Relaxed structures: amorphous Si0.8B0.2O1.63N0.18 on GaN

The learned potential PET-MAD made the insulator by melting and quenching. DFT then relaxed each cell, the stacks only partly.

A periodic stack with two interfaces, and hydrogen caps where the channel is cut (B9Ga120H18N129O81Si36), relaxed in r2SCAN:
393
Lattice="9.5674 5.5237 0 -9.5674 5.5237 0 0 0 47.2004" pbc="T T T"
Ga -6.358 5.529 0.149
Ga -3.189 5.534 0.21
Ga -4.731 8.269 0.184
Ga 1.615 8.274 0.271
N -0.019 1.816 0.415
N 6.365 7.337 0.517
N -4.766 4.514 0.632
N -1.546 4.585 0.61
N 4.815 4.632 0.621
N 0.035 7.296 0.583
N -1.527 10.043 0.582
N 1.637 4.566 0.696
N 3.187 7.293 0.653
N 1.62 10.094 0.732
N -6.327 7.356 0.822
N -3.123 7.359 0.764
Ga -3.188 1.841 2.52
Ga -0.008 1.84 2.493
Ga -1.581 10.112 2.546
Ga -4.787 4.583 2.596
Ga -1.573 4.589 2.574
Ga 1.603 4.6 2.604
Ga 4.787 4.616 2.588
Ga -0.013 7.347 2.583
Ga 3.202 7.349 2.616
Ga 3.189 1.848 2.679
Ga -7.977 4.613 2.65
Ga -3.177 7.373 2.657
N 0 0 3.237
N -4.784 2.762 3.237
N -1.595 2.762 3.237
N 1.595 2.762 3.237
N 4.784 2.762 3.237
N -6.378 5.524 3.237
N -3.189 5.524 3.237
N 0 5.524 3.237
N 3.189 5.524 3.237
N 6.378 5.524 3.237
N -1.595 8.286 3.237
N 1.595 8.286 3.237
Ga 0 0 5.194
Ga -4.784 2.762 5.194
Ga -1.595 2.762 5.194
Ga 1.595 2.762 5.194
Ga 4.784 2.762 5.194
Ga -6.378 5.524 5.194
Ga -3.189 5.524 5.194
Ga 0 5.524 5.194
Ga 3.189 5.524 5.194
Ga 6.378 5.524 5.194
Ga -1.595 8.286 5.194
Ga 1.595 8.286 5.194
N -3.189 1.841 5.835
N 0 1.841 5.835
N 3.189 1.841 5.835
N -7.973 4.603 5.835
N -4.784 4.603 5.835
N -1.595 4.603 5.835
N 1.595 4.603 5.835
N 4.784 4.603 5.835
N 7.973 4.603 5.835
N -3.189 7.365 5.835
N 0 7.365 5.835
N 3.189 7.365 5.835
Ga -3.189 1.841 7.792
Ga 0 1.841 7.792
Ga 3.189 1.841 7.792
Ga -7.973 4.603 7.792
Ga -4.784 4.603 7.792
Ga -1.595 4.603 7.792
Ga 1.595 4.603 7.792
Ga 4.784 4.603 7.792
Ga 7.973 4.603 7.792
Ga -3.189 7.365 7.792
Ga 0 7.365 7.792
Ga 3.189 7.365 7.792
N 0 0 8.432
N -4.784 2.762 8.432
N -1.595 2.762 8.432
N 1.595 2.762 8.432
N 4.784 2.762 8.432
N -6.378 5.524 8.432
N -3.189 5.524 8.432
N 0 5.524 8.432
N 3.189 5.524 8.432
N 6.378 5.524 8.432
N -1.595 8.286 8.432
N 1.595 8.286 8.432
Ga 0 0 10.389
Ga -4.784 2.762 10.389
Ga -1.595 2.762 10.389
Ga 1.595 2.762 10.389
Ga 4.784 2.762 10.389
Ga -6.378 5.524 10.389
Ga -3.189 5.524 10.389
Ga 0 5.524 10.389
Ga 3.189 5.524 10.389
Ga 6.378 5.524 10.389
Ga -1.595 8.286 10.389
Ga 1.595 8.286 10.389
N -3.189 1.841 11.029
N 0 1.841 11.029
N 3.189 1.841 11.029
N -7.973 4.603 11.029
N -4.784 4.603 11.029
N -1.595 4.603 11.029
N 1.595 4.603 11.029
N 4.784 4.603 11.029
N 7.973 4.603 11.029
N -3.189 7.365 11.029
N 0 7.365 11.029
N 3.189 7.365 11.029
H -3.189 1.841 12.049
H 0 1.841 12.049
H 3.189 1.841 12.049
H -7.973 4.603 12.049
H -1.595 4.603 12.049
H 4.784 4.603 12.049
H -3.189 7.365 12.049
H 0 7.365 12.049
H 3.189 7.365 12.049
H -3.189 1.841 16.009
H 0 1.841 16.009
H 3.189 1.841 16.009
H -7.973 4.603 16.009
H -1.595 4.603 16.009
H 4.784 4.603 16.009
H -3.189 7.365 16.009
H 0 7.365 16.009
H 3.189 7.365 16.009
N -3.189 1.841 17.029
N 0 1.841 17.029
N 3.189 1.841 17.029
N -7.973 4.603 17.029
N -4.784 4.603 17.029
N -1.595 4.603 17.029
N 1.595 4.603 17.029
N 4.784 4.603 17.029
N 7.973 4.603 17.029
N -3.189 7.365 17.029
N 0 7.365 17.029
N 3.189 7.365 17.029
Ga 0 0 17.669
Ga -4.784 2.762 17.669
Ga -1.595 2.762 17.669
Ga 1.595 2.762 17.669
Ga 4.784 2.762 17.669
Ga -6.378 5.524 17.669
Ga -3.189 5.524 17.669
Ga 0 5.524 17.669
Ga 3.189 5.524 17.669
Ga 6.378 5.524 17.669
Ga -1.595 8.286 17.669
Ga 1.595 8.286 17.669
N 0 0 19.626
N -4.784 2.762 19.626
N -1.595 2.762 19.626
N 1.595 2.762 19.626
N 4.784 2.762 19.626
N -6.378 5.524 19.626
N -3.189 5.524 19.626
N 0 5.524 19.626
N 3.189 5.524 19.626
N 6.378 5.524 19.626
N -1.595 8.286 19.626
N 1.595 8.286 19.626
Ga -3.189 1.841 20.266
Ga 0 1.841 20.266
Ga 3.189 1.841 20.266
Ga -7.973 4.603 20.266
Ga -4.784 4.603 20.266
Ga -1.595 4.603 20.266
Ga 1.595 4.603 20.266
Ga 4.784 4.603 20.266
Ga 7.973 4.603 20.266
Ga -3.189 7.365 20.266
Ga 0 7.365 20.266
Ga 3.189 7.365 20.266
N -3.189 1.841 22.223
N 0 1.841 22.223
N 3.189 1.841 22.223
N -7.973 4.603 22.223
N -4.784 4.603 22.223
N -1.595 4.603 22.223
N 1.595 4.603 22.223
N 4.784 4.603 22.223
N 7.973 4.603 22.223
N -3.189 7.365 22.223
N 0 7.365 22.223
N 3.189 7.365 22.223
Ga 0 0 22.863
Ga -4.784 2.762 22.863
Ga -1.595 2.762 22.863
Ga 1.595 2.762 22.863
Ga 4.784 2.762 22.863
Ga -6.378 5.524 22.863
Ga -3.189 5.524 22.863
Ga 0 5.524 22.863
Ga 3.189 5.524 22.863
Ga 6.378 5.524 22.863
Ga -1.595 8.286 22.863
Ga 1.595 8.286 22.863
N 0 0 24.82
N -4.784 2.762 24.82
N -1.595 2.762 24.82
N 1.595 2.762 24.82
N 4.784 2.762 24.82
N -6.378 5.524 24.82
N -3.189 5.524 24.82
N 0 5.524 24.82
N 3.189 5.524 24.82
N 6.378 5.524 24.82
N -1.595 8.286 24.82
N 1.595 8.286 24.82
Ga 1.59 4.603 25.421
Ga 7.977 4.61 25.443
Ga -3.194 7.383 25.437
Ga 6.352 7.358 25.441
Ga 0.007 1.845 25.472
Ga 3.194 1.843 25.463
Ga -7.973 4.604 25.45
Ga -4.781 4.616 25.453
Ga -1.598 4.587 25.466
Ga 4.784 4.607 25.544
Ga -0.014 7.378 25.506
Ga 3.178 7.385 25.502
N 1.537 4.629 27.326
N -3.219 7.443 27.329
N 6.242 7.351 27.348
N 3.161 1.864 27.386
N -7.983 4.624 27.367
N -4.758 4.691 27.374
N 8.018 4.652 27.353
N -0.004 1.863 27.466
N -1.608 4.51 27.471
N -0.1 7.381 27.544
N 3.113 7.458 27.475
N 4.747 4.64 27.589
Ga -1.709 2.601 27.986
Ga 1.618 2.811 28.038
Ga -4.823 2.853 28.046
Ga -9.536 5.532 28
Ga -0.04 5.506 27.973
Ga -6.389 5.558 28.002
Ga -3.156 5.601 27.988
Ga 3.087 5.598 28.059
Ga -4.821 8.255 28.138
Ga -1.74 8.385 28.1
Ga 6.459 5.508 28.174
Ga 1.499 8.362 28.17
O 7.411 6.686 29.473
O -2.527 6.114 29.633
O -2.615 9.508 29.594
O 2.22 5.821 29.669
O 1.976 3.135 29.788
O -4.726 3.256 29.821
O -6.566 5.225 29.779
O -4.731 7.595 29.826
O 0.921 8.827 29.879
O -9.449 5.582 29.991
Si 1.687 4.543 30.51
O 0 4.649 30.529
B 0.714 9.91 30.632
Si -5.491 4.422 30.651
Si -3.615 6.779 30.657
Si -1.221 0.832 30.763
Si 6.787 3.921 31.232
O -0.965 2.314 31.335
N -4.429 5.483 31.481
O -2.734 7.845 31.582
Si -0.819 3.892 31.746
O 5.375 4.488 31.809
O -6.31 3.67 31.866
N 7.923 5.14 31.916
O 2.227 4.599 31.998
O 0.81 9.958 32.001
O -2.075 4.773 32.227
B 3.085 8.037 32.408
O -3.817 2.99 32.707
Si -3.623 4.622 32.705
O 0.068 3.831 33.049
N 2.949 6.953 33.053
Si -0.356 10.303 33.101
Si 5.272 4.638 33.438
Si 2.602 5.376 33.367
O 5.765 6.088 33.9
O -0.83 8.977 33.929
O 3.79 4.453 33.956
Si -3.624 2.124 34.075
O -3.407 9.031 34.13
O -4.178 5.109 34.166
N 0.232 0.421 34.295
O -2.038 2.263 34.419
Si 0.212 4.368 34.547
O 1.536 5.254 34.58
Si -2.081 8.785 34.985
Si -0.689 1.714 35.119
O -4.669 2.776 35.142
O -6.737 4.633 35.054
O -0.945 5.32 35.097
Si -5.116 4.348 35.285
O 0.242 3.002 35.365
Si -8.047 5.519 35.512
O -2.265 7.348 35.68
O 2.083 1.362 36.149
O -1.945 9.877 36.152
Si -1.132 6.381 36.291
O -1.069 1.204 36.608
O 0.073 7.419 36.674
O 0.651 10.298 36.691
B 2.416 2.488 36.835
O 3.738 2.855 36.835
O -4.708 4.792 36.773
Si 8.669 5.181 37.053
O 1.517 3.228 37.579
O -1.45 5.51 37.61
B 0.966 7.256 37.702
B 4.284 3.575 37.868
O 1.387 5.975 37.918
O -4.052 8.704 38.335
Si -4.756 4.787 38.39
Si 1.87 4.541 38.472
O 1.323 8.317 38.477
N 3.558 4.573 38.588
O 8.226 5.042 38.592
O -5.069 6.325 38.813
O -5.879 3.763 38.908
O -3.304 4.422 39.046
Si -2.041 5.445 39.115
O 5.686 6 39.138
Si -4.066 7.47 39.391
O -2.56 6.931 39.477
Si 2.17 9.267 39.486
O -7.786 5.318 39.655
Si 7.114 5.449 39.688
Si 4.255 5.581 39.778
O 1.244 4.387 39.956
O 3.213 6.736 40.192
O -0.958 5.11 40.251
B 0.369 5.272 40.537
O -1.933 1.179 40.574
O 6.858 4.139 40.636
B -8.127 6.014 40.789
N -4.733 7.87 40.929
O 1.955 8.691 40.993
N 2.247 1.621 41.323
O 4.478 4.941 41.255
O 0.844 6.279 41.338
B -5.842 6.944 41.259
O -9.297 5.647 41.419
O -5.436 5.597 41.439
Si 2.219 7.157 41.416
Si 5.551 3.769 41.56
Si -0.977 1.074 41.859
O -0.272 2.522 42.141
Si 1.301 2.393 42.582
O 2.814 7.131 42.937
Si -5.527 5.313 43.029
O 1.76 3.887 43.131
O 6.008 3.943 43.109
O 7.748 6 43.098
O -6.968 4.645 43.421
O -4.258 4.403 43.54
O -5.501 6.914 43.515
O 5.194 6.375 43.684
O 1.197 1.33 43.826
Si 6.452 5.351 43.836
O -1.86 5.649 43.767
Si 3.773 6.88 44.22
Si -2.899 4.509 44.411
Si -7.826 5.489 44.55
Si 1.818 4.391 44.697
B -2.074 6.482 44.856
Si -5.906 7.435 45.032
O 2.971 5.642 45.086
O -2.373 3.235 45.231
O 3.986 8.024 45.343
O 0.46 4.961 45.362
O 6.765 5.16 45.386
O -1.475 7.536 45.367
O 0.532 10.317 45.369
N 2.481 3.093 45.513
O -3.142 5.735 45.563
N -6.578 5.968 45.603
O -4.531 8.004 45.617
Ga -1.676 2.809 46.979
Ga 0.087 5.429 47.125
Ga 6.449 5.46 47.132
Ga -1.589 8.195 47.104
Ga 4.724 8.219 47.056
Ga 0.06 10.942 47.06
Ga 1.711 2.715 47.19
Ga 3.19 5.452 47.189

A periodic stack with two interfaces, and hydrogen caps where the channel is cut (B9Ga120H18N129O81Si36), relaxed in r2SCAN:
393
Lattice="9.5674 5.5237 0 -9.5674 5.5237 0 0 0 47.5396" pbc="T T T"
Ga 6.478 5.496 0.187
Ga 3.256 5.554 0.247
Ga -1.593 2.778 0.303
N -4.73 4.575 0.525
N -3.176 7.38 0.505
N 0.021 1.886 0.647
N 3.148 1.916 0.628
N -7.889 4.622 0.587
N -1.573 4.639 0.586
N 0.03 7.297 0.56
N -3.157 1.848 0.712
N 3.238 7.415 0.687
N -1.435 10.148 0.671
N 1.658 4.632 0.801
N 4.859 4.611 0.752
Ga -4.774 4.595 2.519
Ga -3.189 7.367 2.519
Ga 0.006 7.354 2.547
Ga 0.017 1.834 2.621
Ga 3.181 1.854 2.572
Ga -7.958 4.607 2.553
Ga -1.596 4.633 2.594
Ga 3.195 7.386 2.609
Ga 6.363 7.366 2.648
Ga -1.561 10.125 2.599
Ga 1.596 4.603 2.676
Ga 4.791 4.591 2.652
N 0 0 3.237
N -4.784 2.762 3.237
N -1.595 2.762 3.237
N 1.595 2.762 3.237
N 4.784 2.762 3.237
N -6.378 5.524 3.237
N -3.189 5.524 3.237
N 0 5.524 3.237
N 3.189 5.524 3.237
N 6.378 5.524 3.237
N -1.595 8.286 3.237
N 1.595 8.286 3.237
Ga 0 0 5.194
Ga -4.784 2.762 5.194
Ga -1.595 2.762 5.194
Ga 1.595 2.762 5.194
Ga 4.784 2.762 5.194
Ga -6.378 5.524 5.194
Ga -3.189 5.524 5.194
Ga 0 5.524 5.194
Ga 3.189 5.524 5.194
Ga 6.378 5.524 5.194
Ga -1.595 8.286 5.194
Ga 1.595 8.286 5.194
N -3.189 1.841 5.834
N 0 1.841 5.834
N 3.189 1.841 5.834
N -7.973 4.603 5.834
N -4.784 4.603 5.834
N -1.595 4.603 5.834
N 1.595 4.603 5.834
N 4.784 4.603 5.834
N 7.973 4.603 5.834
N -3.189 7.365 5.834
N 0 7.365 5.834
N 3.189 7.365 5.834
Ga -3.189 1.841 7.791
Ga 0 1.841 7.791
Ga 3.189 1.841 7.791
Ga -7.973 4.603 7.791
Ga -4.784 4.603 7.791
Ga -1.595 4.603 7.791
Ga 1.595 4.603 7.791
Ga 4.784 4.603 7.791
Ga 7.973 4.603 7.791
Ga -3.189 7.365 7.791
Ga 0 7.365 7.791
Ga 3.189 7.365 7.791
N 0 0 8.432
N -4.784 2.762 8.432
N -1.595 2.762 8.432
N 1.595 2.762 8.432
N 4.784 2.762 8.432
N -6.378 5.524 8.432
N -3.189 5.524 8.432
N 0 5.524 8.432
N 3.189 5.524 8.432
N 6.378 5.524 8.432
N -1.595 8.286 8.432
N 1.595 8.286 8.432
Ga 0 0 10.389
Ga -4.784 2.762 10.389
Ga -1.595 2.762 10.389
Ga 1.595 2.762 10.389
Ga 4.784 2.762 10.389
Ga -6.378 5.524 10.389
Ga -3.189 5.524 10.389
Ga 0 5.524 10.389
Ga 3.189 5.524 10.389
Ga 6.378 5.524 10.389
Ga -1.595 8.286 10.389
Ga 1.595 8.286 10.389
N -3.189 1.841 11.029
N 0 1.841 11.029
N 3.189 1.841 11.029
N -7.973 4.603 11.029
N -4.784 4.603 11.029
N -1.595 4.603 11.029
N 1.595 4.603 11.029
N 4.784 4.603 11.029
N 7.973 4.603 11.029
N -3.189 7.365 11.029
N 0 7.365 11.029
N 3.189 7.365 11.029
H -3.189 1.841 12.049
H 0 1.841 12.049
H 3.189 1.841 12.049
H -7.973 4.603 12.049
H -1.595 4.603 12.049
H 4.784 4.603 12.049
H -3.189 7.365 12.049
H 0 7.365 12.049
H 3.189 7.365 12.049
H -3.189 1.841 16.009
H 0 1.841 16.009
H 3.189 1.841 16.009
H -7.973 4.603 16.009
H -1.595 4.603 16.009
H 4.784 4.603 16.009
H -3.189 7.365 16.009
H 0 7.365 16.009
H 3.189 7.365 16.009
N -3.189 1.841 17.029
N 0 1.841 17.029
N 3.189 1.841 17.029
N -7.973 4.603 17.029
N -4.784 4.603 17.029
N -1.595 4.603 17.029
N 1.595 4.603 17.029
N 4.784 4.603 17.029
N 7.973 4.603 17.029
N -3.189 7.365 17.029
N 0 7.365 17.029
N 3.189 7.365 17.029
Ga 0 0 17.669
Ga -4.784 2.762 17.669
Ga -1.595 2.762 17.669
Ga 1.595 2.762 17.669
Ga 4.784 2.762 17.669
Ga -6.378 5.524 17.669
Ga -3.189 5.524 17.669
Ga 0 5.524 17.669
Ga 3.189 5.524 17.669
Ga 6.378 5.524 17.669
Ga -1.595 8.286 17.669
Ga 1.595 8.286 17.669
N 0 0 19.626
N -4.784 2.762 19.626
N -1.595 2.762 19.626
N 1.595 2.762 19.626
N 4.784 2.762 19.626
N -6.378 5.524 19.626
N -3.189 5.524 19.626
N 0 5.524 19.626
N 3.189 5.524 19.626
N 6.378 5.524 19.626
N -1.595 8.286 19.626
N 1.595 8.286 19.626
Ga -3.189 1.841 20.266
Ga 0 1.841 20.266
Ga 3.189 1.841 20.266
Ga -7.973 4.603 20.266
Ga -4.784 4.603 20.266
Ga -1.595 4.603 20.266
Ga 1.595 4.603 20.266
Ga 4.784 4.603 20.266
Ga 7.973 4.603 20.266
Ga -3.189 7.365 20.266
Ga 0 7.365 20.266
Ga 3.189 7.365 20.266
N -3.189 1.841 22.223
N 0 1.841 22.223
N 3.189 1.841 22.223
N -7.973 4.603 22.223
N -4.784 4.603 22.223
N -1.595 4.603 22.223
N 1.595 4.603 22.223
N 4.784 4.603 22.223
N 7.973 4.603 22.223
N -3.189 7.365 22.223
N 0 7.365 22.223
N 3.189 7.365 22.223
Ga 0 0 22.863
Ga -4.784 2.762 22.863
Ga -1.595 2.762 22.863
Ga 1.595 2.762 22.863
Ga 4.784 2.762 22.863
Ga -6.378 5.524 22.863
Ga -3.189 5.524 22.863
Ga 0 5.524 22.863
Ga 3.189 5.524 22.863
Ga 6.378 5.524 22.863
Ga -1.595 8.286 22.863
Ga 1.595 8.286 22.863
N 0 0 24.82
N -4.784 2.762 24.82
N -1.595 2.762 24.82
N 1.595 2.762 24.82
N 4.784 2.762 24.82
N -6.378 5.524 24.82
N -3.189 5.524 24.82
N 0 5.524 24.82
N 3.189 5.524 24.82
N 6.378 5.524 24.82
N -1.595 8.286 24.82
N 1.595 8.286 24.82
Ga 1.59 4.607 25.441
Ga 7.972 4.607 25.43
Ga -0.003 7.359 25.43
Ga 0.002 1.831 25.455
Ga -3.196 1.854 25.497
Ga -4.794 4.602 25.538
Ga -1.597 4.604 25.477
Ga 4.77 4.593 25.48
Ga -6.376 7.36 25.451
Ga -3.203 7.358 25.46
Ga 3.191 7.367 25.466
Ga 1.582 10.127 25.479
N 7.905 4.599 27.339
N -0.055 7.338 27.339
N 0.005 1.8 27.375
N -1.634 4.585 27.425
N 1.56 4.614 27.363
N -6.391 7.346 27.363
N -3.254 7.337 27.396
N 3.162 7.354 27.399
N 1.521 10.102 27.433
N 4.72 4.576 27.485
N 6.336 7.387 27.495
N -4.847 4.593 27.579
Ga -1.638 8.251 27.904
Ga 1.581 2.779 27.957
Ga -0.058 5.508 28.04
Ga 3.119 5.517 28.025
Ga 6.334 5.522 27.974
Ga 1.523 8.266 27.999
Ga -1.562 2.751 28.057
Ga -6.496 5.549 28.105
Ga -3.201 5.527 28.13
Ga 9.488 5.5 28.096
Ga -4.834 8.226 28.092
Ga 4.698 8.252 28.203
O 1.913 2.916 29.734
O -1.721 8.409 29.719
O -1.077 2.719 29.798
O 0.408 5.675 29.798
O 1.463 7.858 29.788
O 6.356 5.243 29.865
N 8.958 5.474 29.938
O -2.817 5.667 29.895
O -7.052 5.817 29.852
B 1.418 6.516 29.929
O -4.936 8.007 29.936
O 2.805 5.887 29.979
O 4.487 7.938 30.044
Si -1.755 9.833 30.365
Si 2.004 1.604 30.615
Si -0.794 1.471 30.755
B -2.775 6.351 31.036
Si 3.704 6.904 30.987
B -4.946 7.341 31.065
O 0.657 1.569 31.538
Si 6.344 5.777 31.493
O -2.148 1.433 31.711
O -3.973 6.702 31.707
O -1.63 6.682 31.709
O -6.295 7.267 31.82
O 7.181 4.413 31.897
O 4.825 6.066 31.868
O 2.583 7.235 32.12
O -0.111 4.963 32.91
O 2.212 3.637 33.078
Si -0.918 6.372 33.093
Si 2.823 2.2 33.393
O 0.291 7.469 33.437
Si 1.927 7.193 33.609
Si 1.081 4.471 33.863
O 1.635 1.407 34.141
O -2.133 6.11 34.192
O -5.413 7.728 34.285
O -1.111 1.192 34.42
O 1.91 5.757 34.391
O -6.939 4.938 34.462
O 3.033 8.018 34.479
O -4.472 4.5 34.619
O -2.179 3.547 34.728
O 5.451 4.202 34.796
B -7.964 5.729 34.8
O 0.402 3.581 35.036
Si -2.938 4.936 34.992
B 4.898 2.965 35.12
Si -5.916 3.872 35.059
Si -0.939 2.657 35.153
O -8.923 5.335 35.698
Si 8.687 5.901 35.839
O 7.638 4.717 36.21
Si 6.07 4.268 36.332
N -4.3 8.221 36.525
O -2.85 5.34 36.554
O 0.439 7.669 36.558
N -0.992 1.887 36.715
O -5.946 3.723 36.68
B 1.182 6.767 36.901
O -6.137 6.267 37.054
O 2.804 3.322 37.343
O 1.972 5.803 37.282
O 5.406 5.231 37.463
Si -5.61 7.723 37.543
Si -5.887 4.85 37.833
O 0.313 3.88 37.961
Si 1.819 4.371 38.056
Si -2.903 5.091 38.144
Si -0.846 2.772 38.155
O -2.125 3.721 38.519
O -4.45 4.861 38.578
O -2.36 6.43 38.901
O -2.789 9.083 38.875
O -6.991 4.622 38.988
Si 5.904 4.939 38.985
O -5.468 7.515 39.163
O -0.497 1.757 39.38
O 6.697 6.248 39.445
O 2.169 4.646 39.591
Si -2.54 7.765 39.816
O 4.729 4.629 40.011
Si -1.555 0.999 40.35
Si -7.107 4.402 40.586
Si 3.295 4.605 40.739
Si -5.443 7.3 40.784
O 8.456 5.083 40.892
B -0.46 9.4 40.912
O 0.909 9.504 40.879
N -1.294 8.146 40.96
N -3.744 7.518 41.092
O 3.242 8.604 41.075
N -6.27 5.804 41.373
O -1.89 2.016 41.532
N 3.144 3.066 41.555
O 3.204 5.96 41.578
Si 3.586 7.43 42.138
Si -2.446 7.742 42.249
O 5.163 7.68 42.362
Si -2.853 2.377 42.761
Si 2.346 2.741 43.056
Si -6.049 5.585 43.077
O -2.383 6.405 43.163
O 1.059 1.754 43.293
O -2.421 3.843 43.264
O -2.374 8.963 43.315
O -4.643 5.008 43.513
O 2.7 7.556 43.466
O 0.127 8.157 43.605
O -5.982 7.199 43.72
O -7.39 5.005 43.755
Si -3.061 5.157 43.945
O 6.99 6.906 43.982
O -0.468 10.626 43.958
N 2.289 4.066 44.074
O 4.809 5.412 44.084
Si -8.689 5.915 44.25
Si -1.034 9.121 44.238
Si 1.383 7.497 44.397
O 0.836 5.977 44.742
Si 3.766 4.49 44.909
B 1.268 4.7 44.961
Si 5.819 6.392 44.964
B -5.604 7.278 45.172
O -2.852 5.283 45.531
N 4.334 3.022 45.636
O 5.124 7.664 45.703
O 1.719 8.31 45.73
O -1.273 8.675 45.738
O 0.889 0.73 45.837
O -5.686 6.108 45.803
O 0.674 4.041 46.043
O 6.563 5.387 45.956
O 3.133 5.466 46.006
Ga -3.174 5.528 47.326
Ga -9.436 5.586 47.449
Ga 4.824 8.215 47.427
Ga 4.771 2.846 47.493
Ga 1.553 2.882 47.527
Ga 0.11 5.411 47.521
Ga -6.308 5.604 47.488
Ga -1.531 8.328 47.479
Ga 1.64 8.274 47.519
